Relaxed structures: Pmn21 Cu2MgSiS4(010) on Pnma Cd2GeAs4(100)

2 cells of Cu2MgSiS4(010) on 1 of Cd2GeAs4(100), with [100] along [010]; the film is strained by +3.4% and −1.2% in the plane and −0.6% along its normal. The learned potential PET-MAD placed the film on the substrate, for up to three pairs of terminations. DFT then relaxed up to 6 Å on each side of the interface, with the rest of the substrate held and the rest of the film rigid, and the same atoms of each slab alone.

The interface (56 As, 28 Cd, 24 Cu, 14 Ge, 12 Mg, 48 S and 12 Si atoms), relaxed in r2SCAN+rVV10:
194
Lattice="7.4164 0 0 0 12.7301 0 0 0 56" pbc="T T F"
As 1.854 12.379 6.633
Ge 5.564 5.443 6.806
As 1.857 5.374 6.92
As 3.788 8.623 7.243
As 7.34 8.62 7.239
Cd 0.331 1.641 7.534
Cd 3.379 1.635 7.539
As 3.714 4.215 8
As 7.415 4.215 7.999
Ge 1.857 7.505 8.207
Cd 0.101 11.1 8.275
Cd 3.604 11.102 8.277
As 5.566 0.368 8.412
As 5.563 7.472 8.428
As 1.854 0.993 10.493
Cd 0.178 4.727 10.58
Cd 3.529 4.726 10.582
As 1.855 6.883 10.595
Ge 5.564 1.029 10.716
As 3.794 10.509 10.945
As 7.333 10.507 10.946
As 0.098 2.228 11.607
As 3.61 2.228 11.607
Cd 3.898 8.021 11.949
Cd 7.226 8.021 11.949
Ge 1.854 11.678 11.858
As 5.562 5.852 11.957
As 5.562 11.749 12.111
As 1.854 5.384 14.069
Cd 0.19 1.656 14.231
Cd 3.518 1.656 14.231
As 1.854 12.217 14.222
Ge 5.562 5.313 14.322
As 3.806 8.593 14.572
As 7.318 8.593 14.572
As 0.098 4.137 15.223
As 3.61 4.137 15.223
Ge 1.854 7.417 15.473
As 5.562 0.513 15.573
Cd 3.898 11.075 15.564
Cd 7.226 11.075 15.564
As 5.562 7.346 15.726
As 1.854 0.981 17.684
Cd 0.19 4.71 17.846
Cd 3.518 4.71 17.846
As 1.854 6.878 17.837
Ge 5.562 1.052 17.937
As 3.806 10.502 18.188
As 7.318 10.502 18.188
As 0.098 2.228 18.838
As 3.61 2.228 18.838
Ge 1.854 11.678 19.089
As 5.562 5.852 19.188
Cd 3.898 8.021 19.179
Cd 7.226 8.021 19.179
As 5.562 11.749 19.341
As 1.854 5.384 21.299
Cd 0.19 1.656 21.462
Cd 3.518 1.656 21.462
As 1.854 12.217 21.453
Ge 5.562 5.313 21.552
As 3.806 8.593 21.803
As 7.318 8.593 21.803
As 0.098 4.137 22.453
As 3.61 4.137 22.453
Ge 1.854 7.417 22.704
As 5.562 0.513 22.803
Cd 3.898 11.075 22.794
Cd 7.226 11.075 22.794
As 5.562 7.346 22.956
As 1.854 0.981 24.915
Cd 0.19 4.71 25.077
Cd 3.518 4.71 25.077
As 1.854 6.878 25.068
Ge 5.562 1.052 25.167
As 3.806 10.502 25.418
As 7.318 10.502 25.418
As 0.105 2.225 26.064
As 3.604 2.222 26.071
Ge 1.85 11.682 26.328
As 5.578 5.847 26.372
Cd 3.92 8.014 26.385
Cd 7.237 8.024 26.422
As 5.561 11.73 26.555
As 1.963 5.218 28.619
Cd 3.727 1.545 28.696
Cd 7.399 1.528 28.679
Ge 5.629 5.187 28.712
As 1.841 12.236 28.672
As 0.074 8.455 29.032
As 3.829 8.487 29.001
Cd 4.105 11.038 29.454
As 0.164 4.031 29.623
As 3.724 4.021 29.701
Cd 7.158 10.927 29.86
Ge 1.974 7.31 30.139
As 5.64 7.251 30.069
As 5.59 0.352 30.234
S 1.909 3.373 32.432
S 5.89 3.371 32.429
Cu 5.779 7.476 32.449
S 1.949 9.815 32.366
S 5.97 9.785 32.416
Cu 5.78 1.108 32.468
Cu 2.004 7.505 32.517
Cu 2.02 1.233 32.995
S 0.181 6.323 33.262
S 0.211 12.709 33.315
Si 0.18 4.143 33.413
Si 0.26 10.543 33.45
S 3.96 0.314 33.644
Mg 3.905 4.215 33.562
S 3.906 6.72 33.579
Mg 3.949 10.559 33.59
Mg 0.199 1.07 35.52
S 0.203 3.552 35.479
Mg 0.205 7.382 35.468
S 0.238 9.872 35.477
Si 3.916 7.358 35.639
Si 3.922 0.992 35.681
S 3.918 3.145 35.779
S 3.931 9.508 35.782
Cu 2.079 4.258 36.602
Cu 5.752 4.257 36.61
Cu 2.091 10.628 36.609
Cu 5.784 10.611 36.601
S 2.204 0.19 36.686
S 5.634 0.178 36.685
S 2.207 6.558 36.662
S 5.623 6.553 36.661
S 1.931 3.369 38.739
S 5.927 3.36 38.738
S 1.931 9.734 38.739
S 5.927 9.725 38.738
Cu 5.752 1.045 38.821
Cu 2.064 1.068 38.818
Cu 2.064 7.434 38.818
Cu 5.752 7.41 38.821
S 0.212 6.329 39.641
S 0.212 12.694 39.641
Si 0.221 4.175 39.748
Si 0.221 10.54 39.748
Mg 3.931 4.194 39.92
Mg 3.931 10.559 39.92
S 3.912 0.318 39.98
S 3.912 6.683 39.98
Mg 0.221 1.012 41.844
S 0.204 3.501 41.779
Mg 0.221 7.377 41.844
S 0.204 9.866 41.779
Si 3.926 0.989 42.011
Si 3.926 7.354 42.011
S 3.919 3.142 42.121
S 3.919 9.507 42.121
Cu 2.043 4.232 42.936
Cu 5.772 4.246 42.942
Cu 2.043 10.597 42.936
Cu 5.772 10.611 42.942
S 2.217 0.178 43.023
S 5.636 0.181 43.02
S 2.217 6.543 43.023
S 5.636 6.546 43.02
S 1.934 3.358 45.074
S 5.909 3.362 45.073
S 1.934 9.723 45.074
S 5.909 9.726 45.073
Cu 2.087 1.059 45.167
Cu 5.763 1.063 45.163
Cu 2.087 7.424 45.167
Cu 5.763 7.428 45.163
S 0.213 6.321 45.939
S 0.213 12.686 45.939
Si 0.214 4.175 46.062
Si 0.214 10.54 46.062
S 3.925 0.346 46.322
Mg 3.921 4.215 46.283
S 3.925 6.711 46.322
Mg 3.921 10.58 46.283
S 0.209 3.486 48.099
S 0.209 9.851 48.099
Mg 0.215 0.963 48.178
Mg 0.215 7.328 48.178
Si 3.922 0.984 48.391
Si 3.922 7.349 48.391
S 3.917 3.168 48.553
S 3.917 9.533 48.553
Cu 2.111 4.493 48.742
Cu 5.722 4.493 48.74
Cu 2.111 10.858 48.742
Cu 5.722 10.858 48.74
S 2.208 0.236 49.402
S 5.636 0.237 49.402
S 2.208 6.602 49.402
S 5.636 6.602 49.402

The strained slab of Pmn21 Cu2MgSiS4(010) alone (24 Cu, 12 Mg, 48 S and 12 Si atoms), relaxed in r2SCAN+rVV10:
96
Lattice="7.4164 0 0 0 12.7301 0 0 0 30.24" pbc="T T F"
S 1.928 3.376 6.594
S 5.907 3.376 6.595
S 1.928 9.741 6.594
S 5.907 9.741 6.595
Cu 5.822 1.25 7.224
Cu 2.01 1.25 7.224
Cu 2.01 7.615 7.224
Cu 5.822 7.615 7.224
S 0.208 6.31 7.453
S 0.208 12.675 7.453
Si 0.209 4.114 7.61
Si 0.209 10.479 7.61
Mg 3.917 4.109 7.818
Mg 3.917 10.474 7.818
S 3.916 0.26 7.887
S 3.916 6.626 7.887
Mg 0.207 1.005 9.711
S 0.21 3.502 9.678
Mg 0.207 7.37 9.711
S 0.21 9.867 9.678
Si 3.916 0.95 9.931
Si 3.916 7.315 9.931
S 3.917 3.098 10.044
S 3.917 9.463 10.044
Cu 2.057 4.214 10.84
Cu 5.778 4.21 10.842
Cu 2.057 10.579 10.84
Cu 5.778 10.575 10.842
S 2.194 0.147 10.922
S 5.637 0.143 10.92
S 2.194 6.512 10.922
S 5.637 6.508 10.92
S 1.924 3.33 12.98
S 5.92 3.321 12.979
S 1.924 9.695 12.98
S 5.92 9.686 12.979
Cu 2.057 1.03 13.059
Cu 5.745 1.006 13.062
Cu 2.057 7.395 13.059
Cu 5.745 7.372 13.062
S 0.205 6.29 13.883
S 0.205 12.655 13.883
Si 0.214 4.136 13.99
Si 0.214 10.501 13.99
S 3.905 0.279 14.221
Mg 3.924 4.156 14.161
S 3.905 6.644 14.221
Mg 3.924 10.521 14.161
S 0.197 3.462 16.02
S 0.197 9.827 16.02
Mg 0.214 0.973 16.085
Mg 0.214 7.338 16.085
Si 3.919 0.95 16.252
Si 3.919 7.315 16.252
S 3.912 3.103 16.362
S 3.912 9.468 16.362
Cu 2.036 4.193 17.178
Cu 5.765 4.208 17.184
Cu 2.036 10.558 17.178
Cu 5.765 10.573 17.184
S 2.21 0.14 17.264
S 5.629 0.142 17.261
S 2.21 6.505 17.264
S 5.629 6.507 17.261
S 1.927 3.32 19.316
S 5.902 3.323 19.314
S 1.927 9.685 19.316
S 5.902 9.688 19.314
Cu 2.08 1.02 19.408
Cu 5.756 1.025 19.405
Cu 2.08 7.385 19.408
Cu 5.756 7.39 19.405
S 0.206 6.283 20.18
S 0.206 12.648 20.18
Si 0.207 4.136 20.303
Si 0.207 10.501 20.303
Mg 3.914 4.176 20.524
Mg 3.914 10.541 20.524
S 3.918 0.308 20.563
S 3.918 6.673 20.563
S 0.202 3.447 22.34
S 0.202 9.812 22.34
Mg 0.208 0.924 22.42
Mg 0.208 7.289 22.42
Si 3.915 0.945 22.632
Si 3.915 7.31 22.632
S 3.91 3.129 22.794
S 3.91 9.494 22.794
Cu 2.104 4.454 22.983
Cu 5.715 4.454 22.982
Cu 2.104 10.819 22.983
Cu 5.715 10.819 22.982
S 2.201 0.198 23.644
S 5.629 0.198 23.644
S 2.201 6.563 23.644
S 5.629 6.563 23.644
